Relaxed structures: I-42d CuAlSe2(110) on Fm-3m CaS(100)

3 cells of CuAlSe2(110) on 8 of CaS(100), with [1-10] along [011]; the film is strained by +1.9% and −2.7% in the plane and +0.9% along its normal. The learned potential PET-MAD placed the film on the substrate, for up to three pairs of terminations. DFT then relaxed up to 6 Å on each side of the interface, with the rest of the substrate held and the rest of the film rigid, and the same atoms of each slab alone.

The strained slab of I-42d CuAlSe2(110) alone (36 Al, 36 Cu and 72 Se atoms), relaxed in r2SCAN+rVV10:
144
Lattice="-8.0386 0 0 -4.0193 -16.0772 0 0 0 35.84" pbc="T T F"
Se -4.033 -12.881 6.595
Se -8.052 -7.522 6.594
Se -4.032 -2.162 6.594
Se -8.088 -12.846 6.976
Se -4.068 -7.487 6.976
Se -8.088 -2.128 6.977
Cu -5.936 -13.801 7.571
Al -10.203 -13.737 7.627
Cu -9.955 -8.442 7.57
Al -6.183 -8.378 7.627
Cu -5.936 -3.082 7.571
Al -2.164 -3.019 7.627
Cu -3.911 -11.903 8.752
Cu -7.931 -6.544 8.752
Cu -3.912 -1.185 8.752
Se -9.947 -15.679 8.964
Se -6.035 -15.659 9.023
Al -7.987 -11.547 8.957
Se -10.054 -10.3 9.023
Se -5.928 -10.32 8.964
Al -3.967 -6.188 8.957
Se -1.909 -4.961 8.964
Se -6.035 -4.941 9.023
Al -7.987 -0.829 8.957
Cu -10.023 -14.263 10.917
Cu -6.004 -8.904 10.917
Cu -1.985 -3.545 10.917
Al -6.047 -14.264 10.963
Se -8.02 -12.903 10.958
Se -4.03 -12.947 10.963
Al -10.066 -8.905 10.963
Se -8.049 -7.588 10.963
Se -4.001 -7.544 10.958
Al -6.047 -3.546 10.963
Se -8.02 -2.185 10.958
Se -4.03 -2.229 10.963
Se -6.037 -15.606 12.936
Al -4.013 -11.575 12.948
Se -10.056 -10.247 12.936
Al -8.032 -6.216 12.948
Se -6.037 -4.888 12.936
Al -4.013 -0.857 12.948
Se -10.027 -15.602 12.958
Cu -8.031 -11.574 12.954
Se -6.008 -10.243 12.958
Cu -4.012 -6.215 12.954
Se -1.989 -4.884 12.958
Cu -8.031 -0.856 12.954
Al -10.042 -14.255 14.937
Cu -6.019 -14.252 14.934
Se -8.045 -12.928 14.95
Se -3.996 -12.921 14.928
Cu -10.038 -8.893 14.934
Al -6.023 -8.896 14.937
Se -8.015 -7.562 14.928
Se -4.026 -7.569 14.95
Cu -6.019 -3.534 14.934
Al -2.004 -3.537 14.937
Se -8.045 -2.21 14.95
Se -3.996 -2.203 14.928
Se -10.056 -15.606 16.913
Se -6.008 -15.602 16.935
Al -8.032 -11.575 16.924
Cu -4.012 -11.574 16.931
Se -10.027 -10.243 16.935
Se -6.037 -10.247 16.913
Cu -8.031 -6.215 16.931
Al -4.013 -6.216 16.924
Se -6.008 -4.884 16.935
Se -2.017 -4.888 16.913
Al -8.032 -0.857 16.924
Cu -4.012 -0.856 16.931
Cu -10.038 -14.252 18.911
Al -6.023 -14.255 18.914
Se -8.015 -12.921 18.905
Se -4.026 -12.928 18.927
Al -10.042 -8.896 18.914
Cu -6.019 -8.893 18.911
Se -8.045 -7.569 18.927
Se -3.996 -7.562 18.905
Al -6.023 -3.537 18.914
Cu -1.999 -3.534 18.911
Se -8.015 -2.203 18.905
Se -4.026 -2.21 18.927
Se -10.027 -15.602 20.912
Se -6.037 -15.606 20.89
Cu -8.031 -11.574 20.908
Al -4.013 -11.575 20.901
Se -10.056 -10.247 20.89
Se -6.008 -10.243 20.912
Al -8.032 -6.216 20.901
Cu -4.012 -6.215 20.908
Se -6.037 -4.888 20.89
Se -1.989 -4.884 20.912
Cu -8.031 -0.856 20.908
Al -4.013 -0.857 20.901
Al -10.042 -14.255 22.891
Cu -6.019 -14.252 22.888
Se -8.045 -12.928 22.903
Se -3.996 -12.921 22.882
Cu -10.038 -8.893 22.888
Al -6.023 -8.896 22.891
Se -8.015 -7.562 22.882
Se -4.026 -7.569 22.903
Cu -6.019 -3.534 22.888
Al -2.004 -3.537 22.891
Se -8.045 -2.21 22.903
Se -3.996 -2.203 22.882
Se -10.059 -15.631 24.865
Se -6.005 -15.588 24.876
Al -8.053 -11.588 24.88
Cu -3.994 -11.583 24.929
Se -6.039 -10.272 24.865
Se -10.024 -10.229 24.876
Cu -8.014 -6.224 24.929
Al -4.034 -6.229 24.88
Se -6.005 -4.87 24.876
Se -2.02 -4.913 24.865
Al -8.053 -0.87 24.88
Cu -3.994 -0.865 24.929
Se -8.04 -12.982 26.811
Se -4.021 -7.623 26.811
Se -8.04 -2.264 26.811
Al -5.971 -14.221 26.873
Se -3.915 -12.998 26.872
Al -9.991 -8.862 26.873
Se -7.934 -7.639 26.872
Al -5.971 -3.503 26.873
Se -3.915 -2.28 26.872
Cu -9.934 -14.6 27.073
Cu -5.915 -9.24 27.073
Cu -1.895 -3.881 27.073
Cu -7.938 -11.118 28.247
Al -4.165 -11.063 28.214
Cu -3.919 -5.759 28.247
Al -8.184 -5.704 28.214
Cu -7.938 -0.4 28.247
Al -4.165 -0.345 28.214
Se -6.072 -15.522 28.847
Se -10.091 -10.163 28.847
Se -6.072 -4.804 28.847
Se -10.05 -15.567 29.236
Se -6.03 -10.208 29.236
Se -2.011 -4.848 29.236
